Relaxed structures: amorphous SiO2/HfO2 with an oxide layer of 50% Ac and 50% Al

Each slab has the added oxide between SiO2 below and HfO2 above. Learned potentials melted, quenched and relaxed it. DFT then relaxed only its middle, for up to 12 steps.

A slab (Ac4Al4Hf24O108Si24), relaxed in r2SCAN:
164
Lattice="10.5 0 0 0 10.5 0 0 0 30" pbc="T T F"
O 2.996 5.014 5.447
O 5.366 3.873 5.848
O 5.246 6.572 5.788
Si 4.455 5.193 6.15
O 0.257 4.085 6.412
O 7.318 8.254 6.383
Si 1.819 4.564 6.515
O 7.016 1.911 6.587
O 10.146 8.079 6.737
Si 5.887 7.631 6.873
O 3.101 0.407 6.968
O 2.465 3.141 7.036
Si 5.922 2.995 7.108
O 4.772 8.794 7.125
O 1.563 6.036 7.178
Si 8.675 8.676 7.22
O 8.685 10.321 7.269
Si 8.118 1.306 7.621
Si 0.922 7.451 7.617
O 2.119 8.527 7.554
Si 3.167 1.871 7.716
O 9.255 2.443 7.732
Si 3.418 9.474 7.701
O 4.248 5.209 7.808
O 4.739 2.2 7.864
Si 10.026 3.853 7.865
O 6.521 4.073 8.199
O 6.17 6.789 8.246
O 9.201 5.213 8.265
O 8.483 7.932 8.646
Si 5.619 5.339 8.718
O 7.323 1.287 9.035
O 0.644 3.569 9.019
O 0.328 7.123 9.111
O 2.486 1.594 9.172
Si 9.276 6.598 9.164
O 3.622 9.763 9.304
Si 1.383 2.479 10.01
O 6.208 9.612 10.004
O 5.422 5.307 10.321
Si 7.147 0.384 10.369
Si 4.666 9.263 10.389
O 0.207 1.508 10.525
O 8.846 6.2 10.645
O 4.515 7.694 10.665
O 8.622 0.018 10.852
O 2.139 3.109 11.306
Si 5.287 6.502 11.421
Si 9.698 0.975 11.651
O 6.437 1.055 11.703
O 4.239 10.103 11.693
O 6.745 6.997 11.921
Si 8.323 6.739 12.057
Si 5.026 0.752 12.464
O 9.068 8.073 12.529
O 10.441 10.325 12.548
O 9.018 2.005 12.649
O 4.356 2.194 12.566
Si 2.73 2.552 12.744
O 4.48 6.114 12.758
O 2.098 1.113 13.069
O 8.652 5.589 13.154
Si 9.674 9.22 13.475
Al 1.801 10.183 13.944
O 5.343 0.08 13.966
O 2.651 3.568 13.952
O 3.139 9.02 13.975
O 0.574 8.841 14.212
Si 4.796 6.382 14.334
Ac 7.636 1.713 14.542
O 5.5 7.897 14.52
O 8.579 9.863 14.476
Si 9.267 5.637 14.636
Si 4.562 9.256 14.674
O 5.747 5.17 14.835
O 0.234 5.014 14.915
O 3.484 6.317 15.265
O 9.238 7.079 15.341
O 8.404 4.554 15.557
O 1.928 0.188 15.713
Ac 1.498 7.48 15.924
O 9.513 2.035 16.07
Ac 3.386 3.862 16.117
Al 6.771 4.79 16.191
O 4.321 9.451 16.257
Hf 10.298 3.886 16.599
Ac 7.894 8.601 16.605
O 6.97 0.419 16.66
O 6.399 3.182 16.704
O 4.22 1.721 16.826
Hf 0.405 0.845 16.894
Al 3.339 0.211 17.042
O 1.311 2.678 16.964
O 10.361 9.306 17.04
O 1.192 5.33 17.301
O 6.621 6.14 17.272
Hf 6.014 1.558 17.877
O 1.925 0.149 18.278
O 9.549 4.383 18.48
O 4.319 4.524 18.591
O 4.399 0.156 18.676
O 1.562 7.647 18.697
O 9.81 0.596 18.76
O 9.518 7.495 18.776
O 4.317 7.782 18.79
Hf 0.443 5.924 19.036
Hf 5.533 6.132 18.96
Hf 0.33 9.279 19.087
O 6.716 8.028 19.305
O 6.772 0.038 19.401
O 7.377 2.506 19.368
Al 5.422 9.307 19.376
O 2.073 2.451 19.903
O 7.158 5.598 20.11
Hf 3.008 0.709 20.191
Hf 8.443 0.791 20.188
Hf 8.455 3.98 20.163
Hf 3.298 3.953 20.264
O 1.961 5.647 20.267
Hf 8.273 7.374 20.335
Hf 2.978 7.622 20.291
O 1.821 9.427 20.528
O 9.352 9.311 20.658
O 4.432 2.285 20.762
O 9.541 2.411 20.826
O 9.655 5.792 20.751
O 4.429 5.97 20.782
O 4.41 9.295 20.828
O 3.172 0.605 22.407
O 8.423 0.605 22.396
O 3.173 4.084 22.405
O 8.424 4.082 22.397
O 3.185 7.593 22.402
O 8.436 7.594 22.392
O 0.453 0.596 22.603
O 5.701 0.595 22.602
O 0.453 4.089 22.603
O 5.702 4.089 22.602
O 0.463 7.592 22.593
O 5.712 7.593 22.59
Hf 4.585 2.343 22.893
Hf 9.836 2.341 22.886
Hf 4.597 5.842 22.884
Hf 9.849 5.84 22.879
Hf 4.596 9.343 22.886
Hf 9.849 9.342 22.878
Hf 1.926 0.593 23.994
Hf 7.179 0.594 23.985
Hf 1.928 4.088 23.992
Hf 7.18 4.089 23.985
Hf 1.934 7.591 23.986
Hf 7.186 7.592 23.978
O 8.481 5.841 24.348
O 8.481 9.345 24.347
O 0.779 2.341 24.416
O 3.222 2.344 24.374
O 6.031 2.343 24.414
O 8.473 2.343 24.365
O 0.789 5.845 24.41
O 3.231 5.841 24.356
O 6.041 5.846 24.406
O 0.789 9.339 24.409
O 3.23 9.344 24.358
O 6.042 9.34 24.408

A slab (Ac4Al4Hf24O108Si24), relaxed in r2SCAN:
164
Lattice="10.5 0 0 0 10.5 0 0 0 29" pbc="T T F"
O 10.183 8.895 5.041
O 0.717 1.18 5.264
O 9.416 6.224 5.312
O 10.373 3.712 5.39
O 7.665 4.291 5.662
Si 0.645 10.102 5.736
O 4.187 0.811 5.759
O 5.076 3.48 5.804
Si 9.2 7.764 5.807
O 2.51 2.918 5.941
O 7.568 8.087 5.861
O 2.205 9.547 5.892
Si 9.216 4.729 5.966
Si 0.905 2.618 6.067
O 4.89 8.663 6.214
Si 3.995 2.358 6.333
Si 6.223 4.49 6.41
O 5.842 6.102 6.371
Si 3.746 9.859 6.433
Si 6.169 7.696 6.67
O 10.27 10.38 7.069
O 9.73 7.758 7.342
O 9.373 4.705 7.596
O 0.59 2.769 7.687
O 6.368 3.982 7.938
O 4.166 2.169 7.953
Si 9.988 9.17 8.083
O 3.679 10.112 8.053
O 6.127 0.39 8.235
O 6.428 7.874 8.293
Si 10.389 3.931 8.609
Si 4.596 0.791 8.716
O 0.977 9.071 8.704
O 8.571 9.499 8.76
O 1.172 4.817 8.984
O 3.947 4.873 8.995
Si 5.505 4.359 9.236
Si 7.442 0.102 9.308
Si 2.537 5.249 9.706
O 6.286 5.65 9.84
O 2.413 6.869 9.766
Si 6.46 7.23 9.772
O 8.412 1.313 9.909
O 9.475 3.654 9.872
Si 1.274 8.024 9.982
O 4.21 0.84 10.267
O 5.637 3.227 10.329
O 10.378 7.212 10.341
O 7.846 7.473 10.604
O 5.207 7.859 10.606
O 6.743 10.124 10.717
Si 9.321 2.327 10.771
O 0.383 1.981 11.132
O 2.5 4.389 11.126
O 1.606 8.929 11.212
Si 9.185 7.08 11.399
Al 1.445 3.185 11.87
Ac 2.922 0.015 12.045
O 9.117 5.59 12.043
O 8.645 2.957 12.158
Si 5.13 7.679 12.213
Si 6.794 9.956 12.318
Ac 4.898 3.715 12.4
O 4.972 6.163 12.699
O 9.434 8.034 12.746
O 6.511 8.428 12.762
O 8.286 10.419 12.795
Si 9.311 4.249 12.911
O 2.519 2.409 13.023
O 3.951 8.485 12.964
O 5.678 0.349 13.16
O 0.415 3.937 13.172
Si 9.483 9.52 13.376
O 0.457 10.221 13.373
O 3.408 4.444 14.4
O 8.732 4.463 14.394
O 6.071 4.562 14.595
O 1.51 6.877 14.706
Si 5.458 0.578 14.816
Hf 1.812 3.376 14.838
O 5.488 2.181 14.887
Ac 3.723 6.892 14.862
O 9.398 9.518 15.081
Al 0.531 10.356 15.119
O 3.975 0.061 15.335
Si 7.441 5.038 15.264
O 1.27 1.399 15.454
Al 4.705 3.667 15.494
O 7.706 6.597 15.473
O 6.619 10.285 15.644
Ac 10.058 6.991 15.748
O 3.297 2.687 16.18
Al 2.838 1.003 16.308
O 0.952 4.452 16.406
O 1.26 9.479 16.454
O 4.571 5.033 16.6
O 7.645 4.308 16.733
Hf 7.723 10.225 17.29
O 6.7 1.231 17.933
O 9.541 0.735 18.012
O 2.388 0.772 18.037
O 9.608 8.554 18.064
O 2.618 6.334 18.169
Hf 1.144 4.799 18.313
O 9.717 5.76 18.275
O 6.115 6.37 18.332
Hf 0.645 9.993 18.258
Hf 7.652 4.973 18.532
Hf 4.413 5.111 18.473
O 7.013 9.038 18.66
O 2.96 3.77 18.943
O 5.856 3.855 19.055
O 0.611 3.126 19.247
O 4.265 8.69 19.498
O 8.211 3.352 19.579
Hf 9.816 7.285 19.641
Hf 9.566 1.926 19.727
Hf 2.538 1.967 19.653
Hf 6.298 2.005 19.663
Hf 6.017 7.765 19.722
O 1.063 8.624 19.671
Hf 2.741 7.525 19.797
O 4.413 1.3 20.142
O 0.852 0.778 20.185
O 0.932 6.092 20.195
O 7.961 6.48 20.157
O 7.905 0.849 20.316
O 4.361 6.213 20.279
O 2.661 2.136 21.865
O 6.161 2.134 21.865
O 9.667 2.138 21.867
O 2.66 7.386 21.863
O 6.164 7.382 21.861
O 9.672 7.388 21.864
O 2.658 4.858 22.062
O 6.16 4.856 22.058
O 9.661 4.859 22.058
O 2.662 10.109 22.064
O 6.161 10.106 22.059
O 9.663 10.109 22.063
Hf 4.411 0.722 22.35
Hf 0.91 5.975 22.347
Hf 4.409 5.97 22.343
Hf 7.91 5.971 22.346
Hf 0.912 0.724 22.351
Hf 7.911 0.72 22.35
Hf 6.158 3.384 23.45
Hf 6.161 8.632 23.448
Hf 2.657 3.385 23.45
Hf 9.661 3.388 23.45
Hf 2.662 8.634 23.45
Hf 9.664 8.636 23.452
O 0.911 2.094 23.823
O 4.409 2.089 23.823
O 7.907 2.089 23.821
O 0.911 7.342 23.824
O 4.412 7.337 23.817
O 7.912 7.339 23.817
O 0.907 4.536 23.877
O 4.409 4.53 23.871
O 7.909 4.531 23.873
O 0.913 9.784 23.88
O 4.413 9.779 23.875
O 7.91 9.781 23.876

A slab (Ac4Al4Hf24O108Si24), relaxed in r2SCAN:
164
Lattice="10.5 0 0 0 10.5 0 0 0 29" pbc="T T F"
O 1.71 0.561 5.066
O 2.025 3.406 5.194
O 9.518 6.581 5.446
O 8.828 3.955 5.505
O 2.77 6.049 5.456
O 10.242 9.147 5.54
O 4.935 7.755 5.569
O 2.35 8.626 5.574
Si 1.447 2 5.787
O 10.325 1.927 5.91
Si 1.227 9.735 5.909
O 7.623 1.511 6.015
Si 3.375 7.465 6.024
O 7.717 8.217 6.121
Si 2.111 4.739 6.17
Si 9.323 7.994 6.228
Si 8.882 2.516 6.282
Si 9.522 5.212 6.288
Si 6.15 8.318 6.54
O 5.924 9.937 6.633
O 0.576 4.932 6.668
Si 6.875 0.625 7.181
O 2.175 1.933 7.244
O 3.033 4.495 7.465
O 1.116 10.161 7.499
O 3.365 7.484 7.65
O 8.635 5.38 7.656
O 9.944 7.774 7.734
O 8.842 2.826 7.88
O 5.944 7.46 7.92
O 8.086 10.448 8.026
O 5.98 1.523 8.173
Si 1.67 0.915 8.397
Si 8.258 4.146 8.631
Si 4.543 7.228 8.739
O 6.67 3.954 8.855
O 0.061 1.216 8.976
Si 3.104 4.843 9.071
Si 9.072 0.54 9.192
O 4.43 5.749 9.34
Si 10.074 8.166 9.33
Si 6.526 2.343 9.525
O 2.476 1.117 9.755
O 1.897 5.716 9.777
O 1.164 8.175 9.798
O 4.502 8.45 9.761
O 7.97 1.538 9.906
O 9.447 9.568 9.852
O 3.225 3.544 10
O 9.133 4.096 9.975
O 9.42 6.961 10.252
Si 1.785 7.024 10.749
Si 2.364 2.407 10.769
O 5.748 2.506 10.895
O 0.891 3.046 11.065
Si 9.857 3.557 11.305
Si 4.142 8.609 11.309
O 3.205 7.245 11.57
O 3.191 9.811 11.625
Si 9.682 6.498 11.792
O 0.789 6.853 12.049
O 9.094 2.401 12.11
O 5.555 8.774 12.103
O 3.074 2.019 12.166
O 9.737 4.931 12.169
O 7.446 0.346 12.581
O 8.599 7.234 12.732
Al 3.3 0.42 12.912
Ac 5.164 3.26 13.136
Si 6.21 9.912 13.086
Si 8.289 1.592 13.248
O 4.986 0.389 13.55
O 2.109 0.009 14.052
O 7.281 2.526 14.114
O 4.837 5.447 14.125
Si 8.457 8.146 14.082
Ac 2.474 5.86 14.242
O 6.975 8.916 14.177
O 9.777 9.012 14.171
O 9.397 1.124 14.348
O 2.699 3.439 14.793
O 9.786 4.497 15.045
Hf 0.468 10.417 14.96
O 8.298 7.171 15.367
O 3.453 7.561 15.769
O 0.964 6.808 15.93
Ac 5.736 6.869 15.961
Hf 9.683 5.97 16.229
O 0.828 1.467 16.291
Ac 8.878 2.682 16.263
Hf 2.204 3.087 16.627
O 0.864 9.341 16.642
Al 2.091 7.915 16.85
O 3.664 4.432 17.144
O 7.977 4.971 17.081
O 0.684 4.255 17.237
O 5.61 8.526 17.878
O 2.825 9.313 18.12
Hf 1.044 0.248 18.169
O 5.367 0.803 18.238
O 9.697 1.017 18.266
O 2.414 1.748 18.317
O 9.809 6.594 18.337
O 5.87 6.091 18.439
O 2.331 6.727 18.38
Al 4.532 9.799 18.405
O 7.644 2.778 18.693
Hf 4.06 5.064 18.942
Hf 7.445 4.793 18.954
Hf 0.7 5.172 19.043
O 5.536 3.855 19.521
O 9.602 4.093 19.597
O 0.65 9.091 19.597
Hf 5.931 1.875 19.744
O 2.368 4.053 19.678
Hf 6.066 7.779 19.745
O 7.808 8.758 19.656
Hf 9.3 2.086 19.883
Hf 9.512 7.871 19.918
Hf 2.553 8.052 19.949
Al 2.461 2.273 20.142
O 4.396 9.061 20.068
O 0.817 1.439 20.334
O 7.718 6.288 20.37
O 4.088 6.54 20.395
O 7.668 1.095 20.505
O 4.045 1.498 20.473
O 0.763 6.592 20.5
O 2.44 2.463 22.072
O 5.941 2.47 22.077
O 9.434 2.467 22.066
O 2.449 7.711 22.067
O 5.956 7.718 22.071
O 9.439 7.713 22.062
O 2.446 5.184 22.268
O 5.945 5.191 22.274
O 9.444 5.185 22.264
O 2.447 10.436 22.259
O 5.946 10.44 22.267
O 9.442 10.439 22.256
Hf 0.693 1.051 22.545
Hf 0.695 6.297 22.549
Hf 4.196 1.054 22.558
Hf 7.693 1.058 22.551
Hf 4.196 6.302 22.556
Hf 7.698 6.306 22.553
Hf 2.447 8.965 23.65
Hf 9.445 8.967 23.646
Hf 2.441 3.713 23.66
Hf 5.942 3.72 23.664
Hf 9.441 3.714 23.656
Hf 5.951 8.968 23.656
O 0.686 2.417 24.021
O 4.188 2.42 24.034
O 7.694 2.425 24.029
O 0.695 7.67 24.015
O 4.201 7.671 24.026
O 7.705 7.674 24.028
O 0.692 4.861 24.083
O 4.19 4.863 24.088
O 7.695 4.868 24.085
O 0.696 10.111 24.07
O 4.196 10.111 24.08
O 7.698 10.118 24.078

A slab (Ac4Al4Hf24O108Si24), relaxed in r2SCAN:
164
Lattice="10.5 0 0 0 10.5 0 0 0 30" pbc="T T F"
O 8.546 9.016 5.498
O 9.991 1.163 5.695
O 8.214 6.169 5.728
O 1.482 3.083 6.123
O 9.409 3.753 6.14
Si 9.007 10.452 6.25
O 6.736 4.058 6.324
Si 7.879 7.685 6.261
O 2.165 5.665 6.407
O 6.249 7.796 6.417
O 7.59 0.715 6.466
Si 10.462 2.546 6.484
Si 8.198 4.75 6.571
O 4.088 3.887 6.744
O 3.49 7.952 6.71
Si 2.477 4.132 6.891
O 5.176 10.099 6.933
Si 4.969 8.501 7.155
Si 2.273 7.023 7.305
Si 5.566 3.624 7.372
O 0.841 7.789 7.354
Si 6.334 0.602 7.485
O 9.816 9.944 7.575
O 5.664 2.043 7.685
O 8.616 7.689 7.699
O 10.492 2.224 8.067
Si 10.016 8.405 8.075
O 8.33 4.993 8.187
O 2.137 4.033 8.476
O 4.992 8.235 8.743
O 6.987 0.029 8.85
O 5.89 4.426 8.771
O 2.608 6.528 8.83
Si 10.412 1.489 9.53
Si 7.31 4.896 9.451
O 1.141 0.434 9.573
Si 2.056 5.171 9.614
O 0.023 8.564 9.653
Si 4.257 8.874 10.016
O 4.497 10.465 9.995
O 9.071 0.72 10.112
O 0.489 5.235 10.141
O 7.072 6.398 10.127
O 2.656 8.723 10.147
Si 7.62 0.021 10.313
Si 1.207 9.5 10.352
O 8.33 4.124 10.482
O 0.097 2.703 10.59
O 4.561 2.51 10.691
O 3.051 4.822 10.836
O 7.61 8.95 10.756
Si 9.959 4.161 10.863
Si 4.967 1.014 11.13
Si 6.72 7.633 11.12
O 5.091 8.069 11.189
O 6.588 0.842 11.274
Si 4.206 3.864 11.574
O 5.498 4.78 11.767
O 1.221 9.844 11.921
O 9.836 4.461 12.438
O 4.09 0.577 12.47
O 7.024 7.242 12.677
O 3.565 3.325 12.953
Al 2.426 10.3 13.104
Ac 3.451 6.867 13.29
Ac 7.089 4.686 13.607
O 1.46 5.651 13.605
O 6.015 2.355 13.689
Al 4.168 1.891 13.775
Si 0.132 4.851 13.849
O 2.736 9 14.149
O 2.369 1.219 14.182
Si 6.797 8.038 14.168
O 7.627 9.395 14.275
O 5.239 8.298 14.379
O 5.012 5.488 14.46
O 0.236 3.421 14.637
O 9.437 5.648 14.603
O 7.361 6.952 15.229
Si 6.213 2.009 15.302
O 4.769 1.185 15.384
Hf 1.51 2.326 15.565
O 7.54 1.232 15.742
Al 7.826 10.003 15.904
O 2.979 3.44 16.042
O 6.054 3.484 15.974
Hf 4.416 4.799 16.156
O 3.262 6.669 16.217
Hf 9.17 6.805 16.224
Ac 4.107 9.446 16.238
O 9.279 9.001 16.415
O 0.607 6.422 16.712
O 0.904 1.202 17.128
O 6.546 9.547 17.071
Si 1.989 7.077 17.156
O 1.833 8.72 17.161
O 8.392 5.665 17.538
O 5.138 5.197 17.936
Hf 0.117 9.651 17.858
O 3.298 0.652 18.483
O 8.706 10.497 18.638
O 2.409 6.64 18.709
Hf 6.849 5.686 18.818
O 2.245 3.76 18.885
Hf 1.696 1.831 19.037
O 10.32 8.078 18.976
Hf 6.86 9.515 19.037
O 7.551 7.587 19.14
O 7.232 3.813 19.34
O 4.883 8.688 19.277
O 0.707 0.061 19.634
Al 1.602 5.251 19.562
O 10.366 2.44 19.827
O 5.86 0.538 19.933
O 10.419 5.405 20.011
Ac 4.7 3.597 20.123
Hf 3.991 0.004 20.231
O 5.385 5.961 20.349
Hf 3.856 7.21 20.318
Hf 9.187 7.294 20.349
Hf 9.413 0.564 20.427
Hf 8.975 3.813 20.372
O 2.911 1.805 20.777
O 2.733 5.528 20.899
O 8.053 5.644 20.864
O 2.886 8.932 20.922
O 8.316 9.199 20.873
O 8.136 2.025 20.975
O 4.06 0.283 22.516
O 9.312 0.285 22.525
O 4.059 3.787 22.518
O 9.309 3.788 22.525
O 4.061 7.286 22.516
O 9.311 7.284 22.523
O 1.532 0.29 22.716
O 6.784 0.292 22.715
O 1.531 3.79 22.713
O 6.783 3.791 22.716
O 1.533 7.289 22.715
O 6.785 7.291 22.718
Hf 2.646 2.041 23
Hf 7.898 2.041 23.008
Hf 2.647 5.54 23.001
Hf 7.899 5.541 23.01
Hf 2.648 9.04 23.001
Hf 7.9 9.041 23.009
Hf 0.064 0.289 24.108
Hf 5.311 0.289 24.101
Hf 0.064 3.789 24.107
Hf 5.311 3.79 24.102
Hf 0.064 7.289 24.107
Hf 5.311 7.29 24.103
O 1.21 2.041 24.529
O 4.017 2.038 24.471
O 6.458 2.04 24.529
O 9.268 2.041 24.481
O 1.211 5.539 24.527
O 4.019 5.541 24.473
O 6.458 5.54 24.53
O 9.269 5.541 24.483
O 1.21 9.041 24.528
O 4.018 9.038 24.474
O 6.458 9.042 24.529
O 9.27 9.037 24.482

A slab (Ac4Al4Hf24O108Si24), relaxed in r2SCAN:
164
Lattice="10.5 0 0 0 10.5 0 0 0 29" pbc="T T F"
O 1.194 2.421 5.119
O 9.444 0.815 5.479
O 3.773 2.955 5.544
O 1.853 4.984 5.502
O 1.628 7.661 5.597
Si 2.246 3.444 5.837
O 3.962 6.274 5.823
O 5.391 8.342 5.753
O 7.312 9.922 5.778
O 5.031 0.62 5.893
Si 0.433 1.247 5.941
O 1.341 10.381 5.898
O 9.752 8.802 6.067
Si 2.404 6.354 6.192
O 6.418 5.698 6.324
Si 0.856 8.887 6.335
Si 8.786 10.09 6.33
Si 5.823 9.786 6.367
Si 4.861 2.137 6.451
O 6.269 3.005 6.463
Si 5.295 6.881 6.467
Si 6.443 4.4 7.316
O 0.125 1.775 7.444
O 2.088 3.343 7.436
O 2.34 6.485 7.821
O 1.108 8.76 7.933
O 8.699 10.322 7.946
O 4.353 1.982 8.002
O 5.719 9.681 7.995
O 5.27 7.155 8.069
O 5.158 4.375 8.312
O 7.704 4.504 8.347
Si 0.986 2.712 8.424
Si 1.553 7.498 8.834
Si 5.941 8.342 8.924
O 0.121 3.906 9.072
Si 4.927 2.994 9.164
O 7.53 8.269 9.171
Si 8.334 9.681 9.376
O 1.628 1.786 9.585
O 0.347 7.014 9.785
O 2.716 8.12 9.771
O 6.512 2.868 9.913
Si 7.275 4.69 9.946
O 7.366 0.269 10.09
O 3.541 0.172 10.204
O 5.192 8.572 10.323
O 3.905 2.849 10.384
O 9.548 9.275 10.36
Si 2.849 1.581 10.645
O 9.071 2.117 10.647
Si 9.935 3.587 10.562
O 6.223 5.635 10.581
Si 3.667 9.116 10.607
O 8.652 4.567 10.743
Si 7.481 1.712 10.808
Si 10.213 7.915 11.016
O 0.579 3.609 11.626
O 9.208 6.967 11.815
O 0.794 8.566 11.998
O 2.425 1.618 12.173
O 3.503 8.868 12.158
O 6.897 1.689 12.274
Ac 5.428 7.15 12.758
Ac 0.242 0.648 13.045
Al 2.161 8.111 13.008
O 2.748 6.485 13.099
Ac 2.222 4.171 13.25
Si 9.077 6.423 13.382
O 7.529 5.957 13.525
O 5.808 9.661 13.471
Al 6.892 0.507 13.599
O 10.059 5.164 13.733
O 8.522 10.369 13.676
O 5.238 4.922 14.137
O 0.283 2.707 14.188
O 2.001 9.387 14.235
O 9.479 7.668 14.278
O 8.18 3.544 14.663
Si 9.759 3.855 14.759
Al 6.862 4.731 14.752
Al 8.816 9.129 14.922
O 6.389 1.246 15.189
O 4.537 7.369 15.203
O 10.319 9.873 15.511
Ac 4.631 9.792 15.563
Si 1.344 9.419 15.748
O 7.367 8.741 15.777
O 2.661 4.552 15.926
Hf 4.386 5.538 15.902
O 5.771 3.701 16.182
O 10.356 4.233 16.191
O 7.127 5.757 16.215
O 2.202 0.155 16.426
O 1.777 8.003 16.397
Si 6.302 2.175 16.509
Hf 6.954 7.623 17.343
O 5.13 1.529 17.439
O 7.548 2.608 17.463
Hf 1.288 4.17 17.54
O 5.378 8.895 17.698
O 5.243 6.021 17.761
O 0.204 2.301 17.861
O 0.18 5.948 17.945
Hf 6.883 4.506 18.033
O 0.633 9.454 18.219
Hf 1.589 0.864 18.256
Hf 1.449 7.496 18.306
O 2.699 2.708 18.391
O 2.62 5.631 18.385
O 8.328 8.563 18.38
O 7.776 6.184 18.67
O 3.255 0.333 19.231
Hf 4.441 2.094 19.249
O 8.433 0.656 19.399
Hf 9.408 2.312 19.424
O 3.137 7.896 19.364
O 8.278 3.98 19.503
Hf 9.517 5.69 19.535
Hf 4.23 6.09 19.482
Hf 4.659 9.351 19.483
Hf 9.539 9.539 19.484
O 5.328 4.07 19.567
O 0.336 4.106 19.879
O 5.628 0.581 20.006
O 0.437 0.748 19.993
O 0.134 7.547 19.971
O 5.606 7.552 20.011
O 4.394 2.343 21.599
O 9.644 2.344 21.598
O 4.392 5.846 21.598
O 9.642 5.846 21.596
O 4.392 9.343 21.596
O 9.643 9.346 21.596
O 1.672 2.337 21.794
O 6.921 2.338 21.794
O 1.671 5.835 21.793
O 6.921 5.836 21.796
O 1.671 9.337 21.793
O 6.921 9.337 21.793
Hf 0.558 0.587 22.082
Hf 5.808 0.586 22.081
Hf 0.558 4.087 22.081
Hf 5.809 4.088 22.083
Hf 0.559 7.587 22.08
Hf 5.808 7.587 22.082
Hf 3.144 2.336 23.183
Hf 8.395 2.337 23.183
Hf 3.143 5.836 23.183
Hf 8.395 5.837 23.181
Hf 3.144 9.335 23.181
Hf 8.394 9.337 23.182
O 1.999 0.586 23.608
O 4.44 0.588 23.554
O 7.249 0.587 23.606
O 9.69 0.592 23.555
O 1.998 4.085 23.608
O 4.439 4.091 23.554
O 7.249 4.087 23.61
O 9.69 4.092 23.552
O 1.999 7.585 23.606
O 4.439 7.591 23.555
O 7.25 7.587 23.607
O 9.69 7.592 23.552

A slab (Ac4Al4Hf24O108Si24), relaxed in r2SCAN:
164
Lattice="10.5 0 0 0 10.5 0 0 0 29" pbc="T T F"
O 4.05 3.231 5.123
O 6.595 4.036 5.195
O 1.349 4.02 5.375
O 7.47 6.649 5.386
O 6.12 1.372 5.532
O 5.039 7.69 5.541
O 3.249 5.728 5.606
Si 5.555 2.891 5.707
O 6.96 9.418 5.742
O 9.084 4.483 5.794
Si 2.902 4.169 5.855
Si 7.578 5.099 5.96
Si 6.583 7.89 6.022
O 8.576 0.774 6.214
Si 0.034 3.964 6.36
Si 3.808 7.034 6.37
Si 7.029 0.372 6.468
O 2.605 8.134 6.479
O 0.008 2.388 6.747
O 0.534 10.145 6.712
Si 9.966 0.881 7.024
O 5.448 2.96 7.314
O 2.979 3.756 7.447
Si 1.488 8.949 7.365
O 6.995 5.216 7.495
O 0.316 5.029 7.551
O 6.71 7.757 7.646
O 4.504 6.445 7.744
O 0.514 7.755 7.921
O 6.599 0.377 8.093
Si 6.077 6.374 8.213
Si 4.164 3.02 8.271
O 2.411 9.719 8.451
O 9.461 0.794 8.554
Si 0.559 6.25 8.562
O 3.743 1.508 8.679
Si 7.875 0.822 9.206
Si 2.885 0.393 9.482
O 7.354 2.317 9.639
O 4.848 3.5 9.676
O 6.19 6.436 9.81
O 0.005 6.022 9.967
O 1.669 1.091 10.282
O 8.054 10.318 10.399
Si 6.051 2.714 10.598
O 3.681 10.021 10.569
O 5.94 8.891 10.937
O 5.546 1.203 11.094
Si 5.993 7.269 11.217
O 2.173 5.907 11.286
Si 5.032 10.202 11.426
Si 0.575 5.764 11.51
O 0.491 9.631 11.591
Si 1.055 0.712 11.758
O 6.405 3.685 11.792
O 4.561 6.802 11.826
O 0.027 4.347 11.892
O 10.261 1.691 11.957
O 7.152 7.017 12.294
O 0.053 7.08 12.276
Si 3.102 6.647 12.425
Ac 8.273 9.45 12.484
Si 0.836 8.495 12.729
O 2.409 8.103 12.752
Si 10.314 3.033 12.895
O 1.993 0.766 13.027
O 4.916 9.929 13.003
O 8.967 3.316 13.701
O 2.986 5.742 13.736
Ac 7.048 4.772 13.801
O 7.668 0.637 13.872
O 1.048 3.006 13.94
O 10.496 8.892 14.011
Al 1.815 1.331 14.793
Hf 4.388 9.507 14.865
O 5.921 2.523 14.954
Si 6.866 1.19 15.13
O 4.215 7.532 15.158
O 8.976 5.632 15.304
Si 3.548 6.055 15.265
O 2.814 10.397 15.307
O 4.673 4.907 15.521
O 0.217 1.113 15.561
O 5.893 10.497 15.685
Ac 10.25 3.658 15.951
Ac 10.189 7.526 16.028
O 2.652 2.46 16.109
O 8.015 1.717 16.232
O 2.264 5.957 16.271
Al 9.386 0.54 16.455
Hf 4.623 3.048 16.455
O 8.766 9.428 16.636
O 6.163 3.486 17.764
O 4.322 1.421 17.902
O 6.128 7.835 17.88
O 9.554 1.122 18.111
O 1.106 3.94 18.057
O 3.664 4.107 18.092
O 0.986 7.77 18.087
O 8.782 4.181 18.216
O 8.747 7.183 18.209
O 6.814 0.473 18.336
O 1.744 0.24 18.399
Hf 2.438 2.181 18.383
Hf 2.406 5.811 18.406
O 3.388 7.644 18.37
Hf 7.547 9.079 18.357
Hf 7.693 2.269 18.506
Al 7.93 5.692 18.792
Al 2.276 9.043 18.899
O 6.301 5.692 19.462
Hf 5.076 4.002 19.627
Hf 5.047 7.588 19.554
Hf 5.175 0.586 19.657
Hf 10.328 3.969 19.711
Hf 10.252 7.524 19.711
Hf 0.072 0.459 19.752
O 0.956 5.792 19.801
O 1.01 2.256 19.923
O 8.986 9.302 19.92
O 6.276 2.339 20.013
O 6.215 9.225 19.995
O 3.701 9.473 20
O 3.668 2.316 20.121
O 3.758 5.734 20.063
O 8.944 2.377 20.167
O 8.979 5.741 20.218
O 1.002 9.139 20.172
O 4.864 0.551 21.796
O 10.113 0.552 21.789
O 4.862 4.048 21.797
O 10.111 4.049 21.791
O 4.859 7.546 21.79
O 10.109 7.547 21.785
O 7.581 0.547 21.987
O 2.334 0.551 21.99
O 2.332 4.049 21.991
O 7.581 4.046 21.989
O 2.328 7.549 21.98
O 7.579 7.548 21.979
Hf 3.448 2.3 22.281
Hf 8.697 2.298 22.274
Hf 3.445 5.8 22.274
Hf 8.695 5.798 22.268
Hf 3.445 9.298 22.272
Hf 8.695 9.297 22.266
Hf 0.859 0.547 23.377
Hf 6.11 0.545 23.381
Hf 0.857 4.048 23.38
Hf 6.109 4.047 23.382
Hf 0.856 7.548 23.372
Hf 6.108 7.546 23.374
O 10.058 5.803 23.747
O 4.811 9.296 23.747
O 10.06 9.299 23.742
O 2.002 2.299 23.804
O 4.811 2.301 23.76
O 7.254 2.295 23.8
O 10.06 2.3 23.751
O 2.001 5.801 23.798
O 4.81 5.801 23.752
O 7.253 5.799 23.796
O 2.003 9.295 23.796
O 7.255 9.294 23.796
